Relaxed structures: Cd3PSb

In Cd3PSb, every Sb atom was replaced by As or Bi. Each began in the structure of Cd3PSb, and the atoms and the lattice relaxed within its symmetry.

Cd3PAs (Pmm2), held on the lattice of Cd3PSb, relaxed in PBEsol (VASP):
{"group": "Pmm2", "cell": {"a": 4.293, "b": 4.547, "c": 6.71}, "sites": [["As", "1c", 0.5, 0, 0.8795], ["Cd", "1a", 0, 0, 0.145], ["Cd", "1d", 0.5, 0.5, 0.1237], ["Cd", "1d", 0.5, 0.5, 0.6228], ["P", "1b", 0, 0.5, 0.3728]]}
